Relaxed crystal structures

Ca3PdN (Pm-3m), relaxed in r2SCAN:
{"group": "Pm-3m", "cell": {"a": 4.774}, "sites": [["Ca", "3c", 0, 0.5, 0.5], ["Pd", "1a", 0, 0, 0], ["N", "1b", 0.5, 0.5, 0.5]]}

Ba3SbN (P63/mmc), relaxed in r2SCAN:
{"group": "P6_3/mmc", "cell": {"a": 7.599, "c": 6.677}, "sites": [["Ba", "6h", 0.8408, 0.6816, 0.25], ["Sb", "2c", "1/3", "2/3", 0.25], ["N", "2a", 0, 0, 0]]}

Sr3BiN (Pm-3m), relaxed in r2SCANh:
{"group": "Pm-3m", "cell": {"a": 5.22}, "sites": [["Sr", "3c", 0, 0.5, 0.5], ["Bi", "1a", 0, 0, 0], ["N", "1b", 0.5, 0.5, 0.5]]}

Nb3GeN (Cmcm), relaxed in r2SCAN:
{"group": "Cmcm", "cell": {"a": 3.341, "b": 10.527, "c": 8.24}, "sites": [["Nb", "4c", 0, 0.0529, 0.25], ["Nb", "8f", 0, 0.367, 0.0477], ["Ge", "4c", 0, 0.7477, 0.25], ["N", "4a", 0, 0, 0]]}

Nb3Ge (Pm-3n), relaxed in r2SCAN:
{"group": "Pm-3n", "cell": {"a": 5.145}, "sites": [["Nb", "6c", 0.25, 0, 0.5], ["Ge", "2a", 0, 0, 0]]}

Sc3CuN (Imma), relaxed in r2SCAN:
{"group": "Imma", "cell": {"a": 6.218, "b": 8.572, "c": 6.102}, "sites": [["Sc", "4e", 0, 0.25, 0.0898], ["Sc", "8g", 0.25, 0.5472, 0.25], ["Cu", "4e", 0, 0.25, 0.5123], ["N", "4a", 0, 0, 0]]}
